Relaxed crystal structures

ZnGa2SiN4 (P3m1), relaxed in r2SCAN:
{"group": "P3m1", "cell": {"a": 3.133, "c": 10.398}, "sites": [["Zn", "1a", 0, 0, 0], ["Ga", "1a", 0, 0, 0.4967], ["Ga", "1b", "1/3", "2/3", 0.2463], ["Si", "1b", "1/3", "2/3", 0.7624], ["N", "1a", 0, 0, 0.1933], ["N", "1a", 0, 0, 0.6958], ["N", "1b", "1/3", "2/3", 0.4439], ["N", "1b", "1/3", "2/3", 0.9188]]}

ZnGa2SiN4 (Pc), relaxed in r2SCAN:
{"group": "Pn", "cell": {"a": 6.222, "b": 5.436, "c": 5.11, "beta": 89.9}, "sites": [["Si", "2a", 0, 0.8315, 0], ["Ga", "2a", 0.5, 0.8433, -0.001], ["Zn", "2a", 0.2489, 0.3317, -0.0006], ["Ga", "2a", 0.7509, 0.329, -0.0012], ["N", "2a", 0.0082, 0.8328, 0.3416], ["N", "2a", 0.4917, 0.8672, 0.3799], ["N", "2a", 0.2675, 0.3278, 0.3986], ["N", "2a", 0.7329, 0.3118, 0.3798]]}

ZnGa2SiN4 (Cmc21), relaxed in r2SCAN:
{"group": "Cmc2_1", "cell": {"a": 6.3, "b": 10.719, "c": 5.117}, "sites": [["Si", "4a", 0, 0.6656, 0], ["Zn", "4a", 0, 0.832, 0.4996], ["Ga", "8b", 0.2559, 0.9147, -0.0007], ["N", "4a", 0, 0.6616, 0.3401], ["N", "4a", 0, 0.8235, 0.8979], ["N", "8b", 0.2734, 0.9122, 0.3805]]}

ZnGa2SiN4 (Pc), relaxed in r2SCAN:
{"group": "Pn", "cell": {"a": 6.31, "b": 26.871, "c": 5.102, "beta": 90.01}, "sites": [["Ga", "2a", 0, 0.5687, 0], ["Ga", "2a", 0.5009, 0.5696, -0.0002], ["N", "2a", 0.0003, 0.5693, 0.3793], ["N", "2a", 0.5006, 0.5689, 0.3793], ["Ga", "2a", 0.2477, 0.6721, -0.0002], ["Ga", "2a", 0.7535, 0.6731, -0.0004], ["N", "2a", 0.2527, 0.6723, 0.3794], ["N", "2a", 0.7482, 0.6724, 0.3793], ["Si", "2a", 0.0033, 0.7719, -0.0029], ["Zn", "2a", 0.4989, 0.7752, -0.0052], ["N", "2a", -0.0004, 0.77, 0.339], ["N", "2a", 0.5029, 0.7783, 0.3963], ["Si", "2a", 0.2391, 0.8692, -0.0102], ["Zn", "2a", 0.7392, 0.8711, -0.0102], ["N", "2a", 0.2676, 0.8668, 0.3325], ["N", "2a", 0.7123, 0.8747, 0.3942], ["Si", "2a", -0.012, 0.9658, -0.0118], ["Zn", "2a", 0.4886, 0.9677, -0.0117], ["N", "2a", 0.9605, 0.9621, 0.3313], ["N", "2a", 0.5159, 0.972, 0.3928], ["Si", "2a", 0.2388, 0.0627, -0.0116], ["Zn", "2a", 0.7379, 0.0638, -0.0111], ["N", "2a", 0.2656, 0.0588, 0.3316], ["N", "2a", 0.711, 0.0687, 0.3924], ["Si", "2a", -0.0136, 0.159, -0.0098], ["Zn", "2a", 0.4918, 0.1603, -0.0091], ["N", "2a", 0.9627, 0.1551, 0.3335], ["N", "2a", 0.5146, 0.1657, 0.3947], ["Ga", "2a", 0.2527, 0.2591, -0.0034], ["Ga", "2a", 0.7488, 0.259, -0.0033], ["N", "2a", 0.2741, 0.2577, 0.3782], ["N", "2a", 0.727, 0.2597, 0.3783], ["Ga", "2a", 0.0006, 0.3627, -0.0004], ["Ga", "2a", 0.5004, 0.3622, -0.0002], ["N", "2a", 0.0014, 0.3613, 0.3794], ["N", "2a", 0.4995, 0.3633, 0.3791], ["Ga", "2a", 0.2509, 0.4658, -0.0001], ["Ga", "2a", 0.75, 0.4657, -0.0001], ["N", "2a", 0.2495, 0.4659, 0.3793], ["N", "2a", 0.7513, 0.4657, 0.3794]]}

ZnGa2GeN4 (Pc), relaxed in r2SCAN:
{"group": "Pn", "cell": {"a": 6.392, "b": 27.396, "c": 5.187, "beta": 90}, "sites": [["Ga", "2a", 0, 0.5666, 0], ["Ga", "2a", 0.5006, 0.5672, -0.0002], ["N", "2a", 0.0002, 0.567, 0.3768], ["N", "2a", 0.5003, 0.5667, 0.3767], ["Ga", "2a", 0.2488, 0.667, 0], ["Ga", "2a", 0.7519, 0.6676, -0.0001], ["N", "2a", 0.252, 0.6674, 0.3767], ["N", "2a", 0.7486, 0.6673, 0.3767], ["Ge", "2a", 0.0022, 0.7664, -0.0006], ["Zn", "2a", 0.4998, 0.7685, -0.0022], ["N", "2a", -0.0005, 0.7648, 0.3585], ["N", "2a", 0.502, 0.7699, 0.392], ["Ge", "2a", 0.2419, 0.866, -0.003], ["Zn", "2a", 0.7433, 0.8676, -0.004], ["N", "2a", 0.2581, 0.8647, 0.3553], ["N", "2a", 0.7273, 0.8697, 0.3886], ["Ge", "2a", -0.0071, 0.9655, -0.004], ["Zn", "2a", 0.4914, 0.967, -0.0047], ["N", "2a", 0.9769, 0.9634, 0.3545], ["N", "2a", 0.5078, 0.9698, 0.3878], ["Ge", "2a", 0.2415, 0.0654, -0.0039], ["Zn", "2a", 0.7429, 0.0662, -0.0043], ["N", "2a", 0.2569, 0.0629, 0.3545], ["N", "2a", 0.7271, 0.0694, 0.3878], ["Ge", "2a", -0.0084, 0.1649, -0.0033], ["Zn", "2a", 0.4931, 0.1657, -0.0036], ["N", "2a", 0.9787, 0.1623, 0.3554], ["N", "2a", 0.5061, 0.1689, 0.3891], ["Ga", "2a", 0.2514, 0.2655, -0.0017], ["Ga", "2a", 0.7495, 0.2654, -0.0014], ["N", "2a", 0.2639, 0.2651, 0.3745], ["N", "2a", 0.7371, 0.2664, 0.3746], ["Ga", "2a", 0.0003, 0.3662, -0.0005], ["Ga", "2a", 0.5003, 0.3658, 0.0002], ["N", "2a", 0.0009, 0.3653, 0.3766], ["N", "2a", 0.4997, 0.3667, 0.3768], ["Ga", "2a", 0.2507, 0.4665, -0.0001], ["Ga", "2a", 0.7499, 0.4664, -0.0001], ["N", "2a", 0.2496, 0.4665, 0.3767], ["N", "2a", 0.7509, 0.4664, 0.3768]]}

ZnGa2SiN4 (Pna21), relaxed in r2SCAN:
{"group": "Pna2_1", "cell": {"a": 10.867, "b": 6.219, "c": 5.111}, "sites": [["Si", "4a", 0.9156, 0.7457, 0], ["Ga", "4a", 0.9217, 0.2474, -0.0008], ["Zn", "4a", 0.1657, 0.0025, -0.0004], ["Ga", "4a", 0.1647, 0.5044, -0.0007], ["N", "4a", 0.9162, 0.7395, 0.3416], ["N", "4a", 0.9335, 0.2526, 0.3802], ["N", "4a", 0.1624, 0.0203, 0.3979], ["N", "4a", 0.1579, 0.4858, 0.3805]]}
